Relaxed structures: Pb in Pt

A learned potential found and relaxed each structure, and DFT relaxed its atoms further wherever its forces called for that.

Bulk Pt with one Pb atom (PbPt107), relaxed in r2SCAN:
108
Lattice="11.8194 0 0 0 11.8194 0 0 0 11.8194" pbc="T T T"
Pb 0.001 0.003 0.006
Pt 3.951 0.003 0.006
Pt 7.87 0.003 0.006
Pt 2.001 2.002 0.006
Pt 5.911 1.978 0.006
Pt 9.821 2.002 0.006
Pt 0.001 3.953 0.006
Pt 3.962 3.963 0.006
Pt 7.86 3.963 0.006
Pt 1.977 5.912 0.006
Pt 5.911 5.912 0.006
Pt 9.845 5.912 0.006
Pt 0.001 7.872 0.006
Pt 3.962 7.861 0.006
Pt 7.86 7.861 0.006
Pt 2.001 9.822 0.006
Pt 5.911 9.846 0.006
Pt 9.821 9.822 0.006
Pt 2.001 0.003 2.005
Pt 5.911 0.003 1.981
Pt 9.821 0.003 2.005
Pt 0.001 2.002 2.005
Pt 3.948 1.976 1.98
Pt 7.874 1.976 1.98
Pt 1.975 3.949 1.98
Pt 5.911 3.944 1.983
Pt 9.847 3.949 1.98
Pt 0.001 5.912 1.981
Pt 3.943 5.912 1.983
Pt 7.879 5.912 1.983
Pt 1.975 7.875 1.98
Pt 5.911 7.88 1.983
Pt 9.847 7.875 1.98
Pt 0.001 9.822 2.005
Pt 3.948 9.848 1.98
Pt 7.874 9.848 1.98
Pt 5.911 1.98 3.948
Pt 3.942 3.943 3.947
Pt 7.88 3.943 3.947
Pt 1.978 5.912 3.948
Pt 5.911 5.912 3.949
Pt 9.843 5.912 3.948
Pt 3.942 7.881 3.947
Pt 7.88 7.881 3.947
Pt 5.911 9.845 3.948
Pt 0.001 0.003 3.956
Pt 3.962 0.003 3.967
Pt 7.86 0.003 3.967
Pt 1.975 1.976 3.952
Pt 9.847 1.976 3.952
Pt 0.001 3.963 3.967
Pt 0.001 7.861 3.967
Pt 1.975 9.848 3.952
Pt 9.847 9.848 3.952
Pt 1.977 0.003 5.915
Pt 5.911 0.003 5.915
Pt 9.845 0.003 5.915
Pt 0.001 1.978 5.915
Pt 3.943 1.98 5.915
Pt 7.879 1.98 5.915
Pt 1.978 3.944 5.915
Pt 5.911 3.945 5.915
Pt 9.843 3.944 5.915
Pt 0.001 5.912 5.915
Pt 3.944 5.912 5.915
Pt 7.878 5.912 5.915
Pt 1.978 7.88 5.915
Pt 5.911 7.879 5.915
Pt 9.843 7.88 5.915
Pt 0.001 9.846 5.915
Pt 3.943 9.845 5.915
Pt 7.879 9.845 5.915
Pt 0.001 0.003 7.875
Pt 3.962 0.003 7.864
Pt 7.86 0.003 7.864
Pt 1.975 1.976 7.879
Pt 5.911 1.98 7.883
Pt 9.847 1.976 7.879
Pt 3.942 3.943 7.884
Pt 7.88 3.943 7.884
Pt 0.001 3.963 7.864
Pt 1.978 5.912 7.883
Pt 5.911 5.912 7.882
Pt 9.843 5.912 7.883
Pt 0.001 7.861 7.864
Pt 3.942 7.881 7.884
Pt 7.88 7.881 7.884
Pt 1.975 9.848 7.879
Pt 5.911 9.845 7.883
Pt 9.847 9.848 7.879
Pt 2.001 0.003 9.826
Pt 5.911 0.003 9.85
Pt 9.821 0.003 9.826
Pt 0.001 2.002 9.826
Pt 5.911 3.944 9.848
Pt 0.001 5.912 9.85
Pt 3.943 5.912 9.848
Pt 7.879 5.912 9.848
Pt 5.911 7.88 9.848
Pt 0.001 9.822 9.826
Pt 3.948 1.976 9.851
Pt 7.874 1.976 9.851
Pt 1.975 3.949 9.851
Pt 9.847 3.949 9.851
Pt 1.975 7.875 9.851
Pt 9.847 7.875 9.851
Pt 3.948 9.848 9.851
Pt 7.874 9.848 9.851

A periodic bicrystal of Pt with high-angle grain boundaries, with one Pb atom (PbPt87), relaxed in r2SCAN:
88
Lattice="7.8796 0 0 0 8.8097 0 1.9699 1.3214 20.1639" pbc="T T T"
Pt 6.391 3.401 0.002
Pt 2.452 0.79 0.82
Pt 6.391 0.768 0.859
Pt 0.481 5.172 0.864
Pt 4.422 5.172 0.864
Pt 2.452 7.015 1.733
Pt 6.391 6.989 1.74
Pt 0.484 2.6 1.762
Pt 4.419 2.6 1.763
Pt 0.5 8.742 2.694
Pt 4.403 8.742 2.694
Pt 2.452 4.284 2.76
Pt 6.391 4.382 2.757
Pt 2.451 1.66 3.38
Pt 6.392 1.729 3.367
Pt 0.546 6.075 3.371
Pt 4.357 6.076 3.371
Pt 0.459 3.484 4.621
Pt 4.441 3.484 4.622
Pt 2.45 7.895 4.626
Pb 6.389 7.902 4.623
Pt 2.448 1.735 5.858
Pt 6.387 1.79 5.874
Pt 4.36 6.147 5.885
Pt 8.414 6.148 5.884
Pt 2.448 4.367 6.47
Pt 6.388 4.455 6.483
Pt 4.398 8.825 6.539
Pt 8.377 8.826 6.539
Pt 4.415 2.691 7.47
Pt 8.36 2.691 7.47
Pt 2.447 7.1 7.509
Pt 6.387 7.081 7.505
Pt 2.448 0.89 8.414
Pt 6.387 0.872 8.382
Pt 4.419 5.272 8.386
Pt 8.356 5.272 8.385
Pt 2.448 3.51 9.23
Pt 6.387 3.506 9.224
Pt 4.418 7.906 9.254
Pt 8.357 7.906 9.253
Pt 4.425 1.732 10.124
Pt 8.35 1.731 10.123
Pt 2.447 6.126 10.128
Pt 6.388 6.121 10.143
Pt 4.417 4.355 11.007
Pt 8.358 4.355 11.007
Pt 2.447 8.762 11.013
Pt 6.387 8.758 11.011
Pt 2.447 2.59 11.849
Pt 6.387 2.589 11.85
Pt 4.417 6.994 11.863
Pt 8.357 6.994 11.863
Pt 4.417 9.564 12.749
Pt 8.358 9.563 12.749
Pt 2.448 5.156 12.752
Pt 6.387 5.154 12.757
Pt 4.417 3.4 13.76
Pt 8.358 3.4 13.757
Pt 2.448 7.808 13.761
Pt 6.387 7.807 13.765
Pt 2.447 1.654 14.344
Pt 6.388 1.655 14.346
Pt 4.415 6.055 14.349
Pt 8.36 6.055 14.349
Pt 2.448 4.502 15.566
Pt 6.39 4.496 15.558
Pt 4.419 8.909 15.562
Pt 8.358 8.904 15.558
Pt 2.452 2.03 16.795
Pt 6.39 2.028 16.796
Pt 4.421 6.434 16.797
Pt 8.362 6.429 16.795
Pt 4.422 3.783 17.405
Pt 8.359 3.781 17.411
Pt 2.45 8.184 17.397
Pt 6.391 8.183 17.397
Pt 2.453 5.511 18.389
Pt 6.39 5.51 18.388
Pt 4.421 9.911 18.376
Pt 8.361 9.908 18.378
Pt 2.439 2.944 19.291
Pt 6.403 2.944 19.291
Pt 4.422 7.338 19.293
Pt 8.36 7.336 19.283
Pt 2.452 9.12 20.135
Pt 6.39 9.121 20.135
Pt 4.421 4.723 20.155

A periodic bicrystal of Pt with high-angle grain boundaries, with one Pb atom (PbPt87), relaxed in r2SCAN:
88
Lattice="7.8796 0 0 0 8.8097 0 1.9699 1.3214 20.1639" pbc="T T T"
Pt 2.441 3.216 0.023
Pt 6.401 3.216 0.023
Pt 0.482 7.619 0.009
Pt 4.421 7.611 -0.001
Pt 2.452 0.59 0.881
Pt 6.391 0.59 0.882
Pt 0.482 4.99 0.881
Pt 4.421 4.986 0.867
Pt 0.481 2.409 1.821
Pt 4.421 2.424 1.776
Pt 2.458 6.805 1.76
Pt 6.384 6.804 1.761
Pt 4.421 8.527 2.72
Pt 0.48 8.563 2.745
Pt 2.412 4.132 2.773
Pt 6.43 4.132 2.771
Pt 2.478 1.452 3.412
Pt 6.364 1.453 3.412
Pt 4.421 5.814 3.396
Pt 0.482 5.92 3.4
Pt 4.421 3.321 4.486
Pt 2.544 7.625 4.502
Pt 6.295 7.626 4.504
Pt 0.479 3.496 4.688
Pb 8.36 9.008 5.835
Pt 2.513 2.034 5.873
Pt 6.326 2.031 5.874
Pt 8.357 6.217 5.892
Pt 4.418 6.267 5.88
Pt 4.418 8.987 6.387
Pt 2.472 4.605 6.59
Pt 6.364 4.604 6.589
Pt 2.455 7.273 7.441
Pt 6.381 7.273 7.441
Pt 4.418 2.831 7.547
Pt 8.358 2.849 7.505
Pt 2.454 1.018 8.348
Pt 6.381 1.018 8.349
Pt 4.418 5.41 8.427
Pt 8.357 5.462 8.426
Pt 4.417 8.089 9.188
Pt 8.357 8.107 9.156
Pt 2.435 3.652 9.277
Pt 6.4 3.652 9.277
Pt 8.357 1.889 10.107
Pt 2.447 6.323 10.104
Pt 6.387 6.323 10.104
Pt 4.417 1.904 10.166
Pt 4.417 4.528 11.036
Pt 8.357 4.532 11.029
Pt 2.441 8.942 10.976
Pt 6.394 8.942 10.977
Pt 4.417 7.166 11.827
Pt 8.357 7.167 11.834
Pt 2.434 2.752 11.884
Pt 6.4 2.753 11.884
Pt 4.418 0.921 12.764
Pt 8.356 0.921 12.757
Pt 2.442 5.335 12.762
Pt 6.392 5.336 12.763
Pt 2.447 8.003 13.725
Pt 6.388 8.003 13.727
Pt 4.417 3.596 13.769
Pt 8.358 3.596 13.775
Pt 4.417 6.265 14.332
Pt 8.357 6.274 14.342
Pt 2.445 1.832 14.361
Pt 6.389 1.834 14.361
Pt 2.449 4.484 15.583
Pt 6.389 4.485 15.586
Pt 4.418 8.889 15.58
Pt 8.36 8.893 15.589
Pt 2.452 1.836 16.829
Pt 6.391 1.829 16.83
Pt 4.423 6.221 16.804
Pt 8.36 6.218 16.809
Pt 4.422 3.578 17.43
Pt 8.359 3.578 17.435
Pt 2.451 7.983 17.404
Pt 6.391 7.982 17.412
Pt 2.453 5.323 18.416
Pt 6.39 5.327 18.421
Pt 4.419 9.731 18.42
Pt 8.363 9.731 18.422
Pt 2.451 2.762 19.327
Pt 6.391 2.764 19.328
Pt 4.413 7.161 19.299
Pt 8.369 7.16 19.301

A periodic bicrystal of Pt with high-angle grain boundaries, with one Pb atom (PbPt87), relaxed in r2SCAN:
88
Lattice="7.8796 0 0 0 8.8097 0 1.9699 1.3214 20.1639" pbc="T T T"
Pt 2.453 3.137 0.012
Pt 0.466 7.568 0.095
Pt 4.439 7.568 0.095
Pt 6.393 0.546 0.896
Pt 0.481 4.916 0.897
Pt 4.425 4.916 0.898
Pt 2.452 0.528 0.955
Pt 0.482 2.357 1.787
Pt 4.424 2.356 1.79
Pt 2.452 6.771 1.843
Pt 6.393 6.786 1.846
Pt 2.453 4.094 2.768
Pt 6.391 4.099 2.781
Pt 0.475 8.513 2.825
Pt 4.429 8.518 2.823
Pt 2.451 1.465 3.431
Pt 6.395 1.472 3.407
Pt 0.479 5.844 3.407
Pt 4.426 5.849 3.408
Pt 0.484 3.404 4.618
Pt 4.415 3.414 4.622
Pt 2.452 7.814 4.634
Pt 6.387 7.868 4.665
Pt 8.35 6.341 5.848
Pt 2.451 1.94 5.871
Pt 6.384 1.927 5.858
Pt 4.425 6.339 5.852
Pt 2.446 4.601 6.429
Pt 6.389 4.591 6.425
Pt 8.363 9.003 6.449
Pt 4.412 9.001 6.455
Pt 4.42 2.862 7.458
Pt 8.354 2.858 7.454
Pt 2.446 7.257 7.453
Pt 6.389 7.259 7.461
Pt 8.356 5.435 8.346
Pt 2.448 1.028 8.362
Pt 6.386 1.033 8.362
Pt 4.417 5.438 8.352
Pt 2.445 3.682 9.197
Pt 6.388 3.683 9.199
Pt 4.417 8.085 9.206
Pt 8.356 8.088 9.203
Pt 4.416 1.916 10.094
Pt 8.356 1.921 10.091
Pt 2.438 6.326 10.085
Pt 6.395 6.324 10.086
Pt 4.416 4.562 10.962
Pt 8.356 4.554 10.972
Pt 2.438 8.962 10.982
Pt 6.394 8.962 10.982
Pt 2.448 2.791 11.825
Pt 6.384 2.791 11.825
Pt 4.416 7.205 11.81
Pt 8.356 7.194 11.835
Pt 4.416 0.967 12.743
Pt 2.45 5.394 12.724
Pt 6.383 5.394 12.725
Pt 8.356 0.989 12.753
Pt 4.416 3.668 13.673
Pt 8.357 3.676 13.717
Pt 2.414 8.091 13.725
Pt 6.419 8.091 13.726
Pt 2.448 1.958 14.345
Pt 6.384 1.958 14.345
Pt 4.416 6.406 14.317
Pt 8.356 6.329 14.353
Pt 2.587 4.655 15.488
Pt 6.25 4.652 15.486
Pt 4.419 8.892 15.515
Pt 8.359 8.916 15.607
Pt 2.549 1.635 16.824
Pt 6.293 1.634 16.825
Pt 4.423 6.216 16.825
Pt 8.364 6.251 16.842
Pb 8.359 3.445 16.857
Pt 4.42 3.515 17.393
Pt 2.468 7.89 17.545
Pt 6.378 7.889 17.544
Pt 2.456 5.246 18.418
Pt 6.391 5.245 18.417
Pt 4.422 9.667 18.535
Pt 8.362 9.662 18.466
Pt 2.46 2.695 19.307
Pt 6.384 2.695 19.307
Pt 4.424 7.108 19.385
Pt 8.363 7.068 19.377
Pt 8.362 4.438 20.149

A periodic bicrystal of Pt with high-angle grain boundaries, with one Pb atom (PbPt95), relaxed in r2SCAN:
96
Lattice="8.3576 0 0 0 8.3576 0 0 -0.8358 21.7002" pbc="T T T"
Pt 0.692 1.106 0.413
Pt 3.47 1.106 0.413
Pt 6.26 1.099 0.413
Pt 2.081 3.446 0.978
Pt 4.865 3.431 0.958
Pt 7.655 3.431 0.958
Pt 6.26 5.847 1.545
Pt 0.693 5.853 1.581
Pt 3.47 5.853 1.581
Pt 2.081 8.142 2.4
Pt 4.867 8.145 2.389
Pt 7.653 8.145 2.389
Pt 0.695 2.038 3.076
Pt 3.467 2.038 3.076
Pt 6.26 2.07 3.077
Pt 2.081 4.396 3.542
Pt 4.844 4.396 3.476
Pt 7.676 4.396 3.476
Pt 6.26 6.57 4.168
Pt 0.687 6.688 4.212
Pt 3.475 6.688 4.212
Pt 2.081 2.564 5.399
Pt 4.802 2.699 5.393
Pt 7.718 2.699 5.393
Pb 6.26 0.374 5.682
Pt 0.704 0.246 6.03
Pt 3.458 0.246 6.03
Pt 2.081 6.256 6.547
Pt 4.848 6.251 6.539
Pt 7.671 6.251 6.539
Pt 6.26 4.03 7.213
Pt 0.712 3.997 7.275
Pt 3.45 3.997 7.275
Pt 2.081 1.676 8.004
Pt 4.873 1.696 7.972
Pt 7.647 1.696 7.972
Pt 6.26 7.706 8.53
Pt 0.685 7.697 8.61
Pt 3.477 7.697 8.61
Pt 2.081 5.371 9.215
Pt 4.873 5.383 9.194
Pt 7.647 5.383 9.194
Pt 6.26 3.077 9.909
Pt 0.693 3.07 9.95
Pt 3.47 3.07 9.95
Pt 2.081 0.749 10.604
Pt 4.875 0.75 10.568
Pt 7.645 0.75 10.568
Pt 0.687 6.768 11.182
Pt 3.476 6.768 11.182
Pt 6.26 6.766 11.179
Pt 4.872 4.455 11.845
Pt 7.648 4.455 11.845
Pt 2.081 4.457 11.87
Pt 0.685 2.154 12.578
Pt 3.478 2.154 12.578
Pt 6.26 2.156 12.562
Pt 4.868 -0.174 13.144
Pt 7.652 -0.174 13.144
Pt 2.081 -0.177 13.159
Pt 0.685 5.826 13.785
Pt 3.477 5.826 13.785
Pt 6.26 5.824 13.783
Pt 2.081 3.502 14.56
Pt 4.866 3.499 14.552
Pt 7.654 3.499 14.552
Pt 0.689 1.241 15.218
Pt 3.474 1.241 15.218
Pt 6.26 1.238 15.208
Pt 2.081 7.262 15.741
Pt 4.868 7.262 15.736
Pt 7.652 7.262 15.736
Pt 0.689 4.959 16.366
Pt 3.474 4.959 16.366
Pt 6.26 4.956 16.356
Pt 2.081 0.804 17.536
Pt 4.869 0.806 17.528
Pt 7.651 0.806 17.528
Pt 0.689 3.087 18.176
Pt 3.473 3.087 18.176
Pt 6.26 3.09 18.17
Pt 2.081 5.425 18.671
Pt 4.867 5.425 18.663
Pt 7.653 5.425 18.663
Pt 0.688 -0.668 19.33
Pt 3.474 -0.668 19.33
Pt 6.26 -0.668 19.327
Pt 2.081 1.641 20.138
Pt 4.868 1.635 20.129
Pt 7.652 1.635 20.129
Pt 0.688 4.045 20.741
Pt 3.474 4.045 20.741
Pt 6.26 4.042 20.728
Pt 2.081 6.386 21.315
Pt 4.864 6.387 21.306
Pt 7.656 6.387 21.306

A periodic bicrystal of Pt with high-angle grain boundaries, with one Pb atom (PbPt95), relaxed in r2SCAN:
96
Lattice="8.3576 0 0 0 8.3576 0 0 -0.8358 21.7002" pbc="T T T"
Pt 0.688 1.119 0.414
Pt 3.474 1.118 0.413
Pt 6.259 1.118 0.413
Pt 2.083 3.449 0.996
Pt 4.867 3.448 0.992
Pt 7.651 3.449 0.996
Pt 0.688 5.853 1.612
Pt 3.476 5.854 1.61
Pt 6.258 5.854 1.61
Pt 2.082 8.172 2.399
Pt 4.867 8.174 2.398
Pt 7.652 8.172 2.399
Pt 0.688 2.077 3.065
Pt 3.474 2.077 3.065
Pt 6.26 2.077 3.065
Pt 2.082 4.414 3.566
Pt 4.867 4.412 3.566
Pt 7.652 4.414 3.566
Pt 0.688 6.704 4.197
Pt 3.476 6.705 4.198
Pt 6.258 6.705 4.198
Pt 2.083 2.54 5.372
Pt 4.867 2.541 5.376
Pt 7.651 2.54 5.372
Pt 0.688 0.242 5.992
Pt 3.473 0.241 6
Pt 6.261 0.241 6
Pt 2.082 6.264 6.51
Pt 4.867 6.266 6.512
Pt 7.652 6.264 6.51
Pt 0.688 4.005 7.174
Pt 3.474 4.005 7.181
Pt 6.26 4.005 7.181
Pt 2.083 1.686 7.956
Pt 4.867 1.685 7.964
Pt 7.651 1.686 7.956
Pt 0.688 7.679 8.568
Pt 3.476 7.683 8.586
Pt 6.258 7.683 8.586
Pt 2.082 5.352 9.152
Pt 4.867 5.353 9.155
Pt 7.652 5.352 9.152
Pt 0.688 3.069 9.886
Pt 3.477 3.071 9.901
Pt 6.257 3.071 9.901
Pt 2.072 0.746 10.536
Pt 7.662 0.746 10.536
Pt 4.867 0.754 10.559
Pt 3.476 6.749 11.144
Pt 6.258 6.749 11.144
Pt 0.688 6.755 11.132
Pt 2.082 4.45 11.821
Pt 7.652 4.45 11.821
Pt 4.867 4.435 11.858
Pt 0.688 2.176 12.548
Pt 3.468 2.15 12.538
Pt 6.266 2.15 12.538
Pt 2.064 -0.157 13.099
Pt 4.867 -0.178 13.109
Pt 7.669 -0.157 13.099
Pt 0.688 5.827 13.746
Pt 3.465 5.849 13.754
Pt 6.269 5.849 13.754
Pt 2.073 3.531 14.541
Pt 7.661 3.531 14.541
Pb 4.867 3.465 14.753
Pt 3.431 1.174 15.183
Pt 6.303 1.174 15.183
Pt 0.688 1.277 15.209
Pt 2.041 7.267 15.699
Pt 4.867 7.27 15.711
Pt 7.693 7.267 15.699
Pt 0.688 4.98 16.393
Pt 3.424 5.083 16.438
Pt 6.309 5.083 16.438
Pt 2.081 0.79 17.53
Pt 4.867 0.794 17.528
Pt 7.653 0.79 17.53
Pt 0.688 3.08 18.18
Pt 3.476 3.092 18.177
Pt 6.258 3.092 18.177
Pt 2.067 5.405 18.743
Pt 4.867 5.413 18.724
Pt 7.667 5.405 18.743
Pt 3.472 -0.669 19.347
Pt 6.262 -0.669 19.347
Pt 0.688 -0.664 19.355
Pt 2.084 1.642 20.137
Pt 4.867 1.644 20.134
Pt 7.65 1.642 20.137
Pt 0.688 4.028 20.781
Pt 3.476 4.037 20.771
Pt 6.258 4.037 20.771
Pt 2.081 6.387 21.349
Pt 4.867 6.388 21.343
Pt 7.653 6.387 21.349

A periodic bicrystal of Pt with high-angle grain boundaries, with one Pb atom (PbPt95), relaxed in r2SCAN:
96
Lattice="8.3576 0 0 0 8.3576 0 0 -0.8358 21.7002" pbc="T T T"
Pt 0.685 1.085 0.383
Pt 3.474 1.072 0.363
Pt 6.264 1.085 0.383
Pt 2.087 3.41 1.003
Pt 4.861 3.41 1.003
Pt 7.653 3.412 0.974
Pt 0.674 5.789 1.576
Pt 3.474 5.807 1.58
Pt 6.274 5.789 1.576
Pt 2.044 8.072 2.32
Pt 4.904 8.072 2.32
Pt 7.653 8.148 2.363
Pt 0.678 2.072 3.059
Pt 6.27 2.072 3.059
Pb 3.474 1.885 3.181
Pt 2.077 4.444 3.565
Pt 4.871 4.444 3.565
Pt 7.653 4.418 3.562
Pt 0.67 6.739 4.207
Pt 3.474 6.717 4.203
Pt 6.279 6.739 4.207
Pt 2.043 2.582 5.432
Pt 4.905 2.582 5.432
Pt 7.653 2.567 5.394
Pt 0.686 0.267 6.026
Pt 3.474 0.263 6.035
Pt 6.262 0.267 6.026
Pt 2.083 6.296 6.523
Pt 4.865 6.296 6.523
Pt 7.653 6.309 6.534
Pt 3.474 4.043 7.207
Pt 0.675 4.063 7.215
Pt 6.273 4.063 7.215
Pt 2.083 1.72 7.995
Pt 4.865 1.72 7.995
Pt 7.653 1.725 7.985
Pt 0.69 7.724 8.613
Pt 3.474 7.716 8.619
Pt 6.258 7.724 8.613
Pt 2.081 5.39 9.179
Pt 4.867 5.39 9.179
Pt 7.653 5.401 9.193
Pt 0.687 3.101 9.917
Pt 3.474 3.099 9.919
Pt 6.261 3.101 9.917
Pt 2.081 0.782 10.59
Pt 4.867 0.782 10.59
Pt 7.653 0.785 10.589
Pt 0.69 6.783 11.169
Pt 3.474 6.776 11.169
Pt 6.258 6.783 11.169
Pt 2.081 4.465 11.841
Pt 4.867 4.465 11.841
Pt 7.653 4.465 11.843
Pt 0.689 2.173 12.575
Pt 3.474 2.171 12.577
Pt 6.259 2.173 12.575
Pt 2.081 -0.163 13.139
Pt 4.867 -0.163 13.139
Pt 7.653 -0.16 13.141
Pt 0.688 5.834 13.768
Pt 3.474 5.833 13.77
Pt 6.26 5.834 13.768
Pt 2.081 3.513 14.551
Pt 4.867 3.513 14.551
Pt 7.653 3.513 14.551
Pt 0.688 1.252 15.217
Pt 3.474 1.252 15.215
Pt 6.26 1.252 15.217
Pt 2.082 7.269 15.719
Pt 4.866 7.269 15.719
Pt 7.653 7.267 15.717
Pt 0.691 4.973 16.356
Pt 3.474 4.968 16.36
Pt 6.257 4.973 16.356
Pt 2.081 0.793 17.527
Pt 4.867 0.793 17.527
Pt 7.653 0.783 17.528
Pt 0.687 3.076 18.149
Pt 6.261 3.076 18.149
Pt 3.474 3.077 18.161
Pt 2.082 5.402 18.669
Pt 4.866 5.402 18.669
Pt 7.653 5.413 18.652
Pt 0.689 -0.686 19.325
Pt 3.474 -0.693 19.305
Pt 6.259 -0.686 19.325
Pt 2.078 1.626 20.126
Pt 4.87 1.626 20.126
Pt 7.653 1.626 20.114
Pt 0.682 4.011 20.721
Pt 6.266 4.011 20.721
Pt 3.474 3.989 20.751
Pt 2.081 6.339 21.295
Pt 4.867 6.339 21.295
Pt 7.653 6.344 21.306

A periodic bicrystal of Pt with high-angle grain boundaries, with one Pb atom (PbPt99), relaxed in r2SCAN:
100
Lattice="8.3576 -2.7859 0 2.7859 8.3576 0 0 0 20.2547" pbc="T T T"
Pt 5.576 2.803 0.01
Pt 4.183 -1.376 1.906
Pt 9.755 1.41 1.906
Pt 7.018 -1.394 1.983
Pt 1.379 1.36 1.983
Pt 4.159 1.445 1.954
Pt 6.934 1.386 1.954
Pt 4.218 4.22 1.954
Pt 6.993 4.161 1.954
Pt 9.772 4.245 1.983
Pt 4.133 6.999 1.983
Pt 5.585 -0.088 3.89
Pt 2.85 0.063 3.905
Pt 8.315 0.077 3.905
Pt 2.685 2.793 3.89
Pt 8.466 2.812 3.89
Pt 2.836 5.528 3.905
Pt 8.301 5.542 3.905
Pt 5.566 5.693 3.89
Pb 5.576 2.803 4.187
Pt 8.362 -2.769 4.261
Pt 4.183 -1.376 5.919
Pt 9.755 1.41 5.919
Pt 8.033 -0.859 6.274
Pt 1.914 0.345 6.274
Pt 5.88 0.867 6.297
Pt 3.64 2.499 6.297
Pt 7.511 3.107 6.297
Pt 5.272 4.738 6.297
Pt 9.238 5.26 6.274
Pt 3.118 6.465 6.274
Pt 6.093 -1.092 8.199
Pt 3.871 0.535 8.179
Pt 7.844 1.098 8.179
Pt 1.681 2.286 8.199
Pt 5.576 2.803 8.25
Pt 9.471 3.32 8.199
Pt 3.308 4.508 8.179
Pt 7.281 5.071 8.179
Pt 5.059 6.698 8.199
Pt 8.362 -2.769 8.253
Pt 4.183 -1.376 10.16
Pt 8.09 -0.809 10.164
Pt 1.964 0.288 10.164
Pt 5.829 0.842 10.152
Pt 9.755 1.41 10.16
Pt 3.615 2.55 10.152
Pt 7.536 3.056 10.152
Pt 5.323 4.763 10.152
Pt 9.187 5.317 10.164
Pt 3.061 6.414 10.164
Pt 8.362 -2.769 12.062
Pt 6.089 -1.069 12.13
Pt 3.875 0.536 12.132
Pt 7.843 1.102 12.132
Pt 1.704 2.289 12.13
Pt 5.576 2.803 12.052
Pt 9.448 3.316 12.13
Pt 3.309 4.504 12.132
Pt 7.277 5.07 12.132
Pt 5.062 6.675 12.13
Pt 8.037 -0.859 14.027
Pt 1.914 0.342 14.027
Pt 5.896 0.896 14.026
Pt 3.669 2.483 14.026
Pt 7.483 3.123 14.026
Pt 5.256 4.71 14.026
Pt 9.238 5.264 14.027
Pt 3.115 6.465 14.027
Pt 4.183 -1.376 14.37
Pt 9.755 1.41 14.37
Pt 8.362 -2.769 16.032
Pt 5.576 2.803 16.042
Pt 2.851 0.025 16.381
Pt 5.585 -0.041 16.382
Pt 8.353 0.078 16.381
Pt 2.732 2.793 16.382
Pt 8.419 2.812 16.382
Pt 2.798 5.527 16.381
Pt 5.566 5.646 16.382
Pt 8.3 5.58 16.381
Pt 4.183 -1.376 18.35
Pt 7.023 -1.375 18.27
Pt 1.398 1.355 18.27
Pt 6.915 1.411 18.281
Pt 9.755 1.41 18.35
Pt 4.184 1.464 18.281
Pt 6.967 4.142 18.281
Pt 4.237 4.194 18.281
Pt 9.753 4.25 18.27
Pt 4.128 6.98 18.27
Pt 2.759 0.002 20.242
Pt 8.376 -0.014 20.242
Pt 2.775 5.62 20.242
Pt 8.393 5.603 20.242
Pt 8.362 -2.769 20.25
Pt 5.563 0.031 20.251
Pt 2.804 2.816 20.251
Pt 8.348 2.79 20.251
Pt 5.589 5.575 20.251

A periodic bicrystal of Pt with high-angle grain boundaries, with one Pb atom (PbPt99), relaxed in r2SCAN:
100
Lattice="8.3576 -2.7859 0 2.7859 8.3576 0 0 0 20.2547" pbc="T T T"
Pt 8.351 -2.745 0.002
Pt 8.362 0.02 -0.001
Pt 5.554 0.055 0.002
Pt 2.797 2.837 0.001
Pt 5.559 2.817 -0.001
Pt 8.325 2.81 0.005
Pt 2.767 5.627 0.001
Pt 5.566 5.588 0.003
Pt 8.363 5.618 0.009
Pt 4.147 -1.334 1.89
Pt 9.743 1.429 1.911
Pt 7.02 -1.342 1.969
Pt 1.397 1.397 1.975
Pt 6.903 1.429 1.983
Pt 4.172 1.494 1.983
Pt 4.215 4.217 1.986
Pt 6.929 4.151 1.972
Pt 9.743 4.259 1.958
Pt 4.122 7.004 1.978
Pt 8.287 5.618 3.788
Pt 5.563 -0.023 3.876
Pt 2.831 0.061 3.882
Pt 8.341 0.107 3.898
Pt 2.729 2.826 3.901
Pt 8.394 2.841 3.883
Pt 2.774 5.573 3.875
Pt 5.537 5.653 3.891
Pt 0.056 0.071 4.172
Pt 5.568 2.783 4.25
Pt 4.106 -1.349 5.887
Pt 1.434 4.249 5.899
Pb 9.232 5.232 6.177
Pt 3.224 6.457 6.247
Pt 8.104 -0.806 6.286
Pt 1.922 0.367 6.267
Pt 5.863 0.812 6.274
Pt 3.671 2.483 6.269
Pt 7.444 2.986 6.288
Pt 5.312 4.672 6.26
Pt 9.476 3.277 8.148
Pt 6.095 -1.113 8.173
Pt 3.886 0.514 8.191
Pt 7.841 1.07 8.213
Pt 1.733 2.281 8.194
Pt 3.334 4.488 8.172
Pt 7.265 5.027 8.191
Pt 5.083 6.652 8.186
Pt 0.054 0.007 8.261
Pt 5.572 2.772 8.263
Pt 9.204 5.297 10.135
Pt 8.117 -0.834 10.16
Pt 2.002 0.254 10.181
Pt 5.841 0.823 10.181
Pt 3.628 2.526 10.173
Pt 7.546 3.036 10.153
Pt 1.417 4.17 10.173
Pt 5.306 4.742 10.183
Pt 3.061 6.393 10.155
Pt 6.988 6.95 10.163
Pt 6.106 -1.095 12.136
Pt 0.015 -0.004 12.053
Pt 7.854 1.082 12.13
Pt 1.717 2.265 12.147
Pt 5.582 2.797 12.073
Pt 9.451 3.306 12.129
Pt 7.291 5.053 12.13
Pt 5.073 6.652 12.144
Pt 3.894 0.508 12.15
Pt 3.3 4.491 12.155
Pt 8.047 -0.874 14.031
Pt 1.917 0.325 14.032
Pt 5.913 0.884 14.029
Pt 3.676 2.464 14.044
Pt 7.491 3.117 14.03
Pt 5.261 4.698 14.036
Pt 9.244 5.255 14.032
Pt 3.119 6.461 14.037
Pt 4.188 -1.383 14.383
Pt 1.396 4.189 14.374
Pt 8.357 -2.769 16.044
Pt 5.579 2.805 16.044
Pt 2.844 0.036 16.392
Pt 5.576 -0.035 16.389
Pt 8.341 0.087 16.385
Pt 2.721 2.803 16.388
Pt 8.421 2.824 16.389
Pt 2.79 5.534 16.39
Pt 8.298 5.587 16.389
Pt 5.556 5.658 16.387
Pt 7.01 -1.363 18.284
Pt 1.384 1.373 18.28
Pt 6.907 1.424 18.282
Pt 4.174 1.479 18.282
Pt 4.225 4.21 18.283
Pt 6.955 4.158 18.284
Pt 9.741 4.263 18.288
Pt 4.117 6.997 18.282
Pt 4.171 -1.363 18.361
Pt 9.744 1.427 18.357
Pt 2.754 0.035 20.25
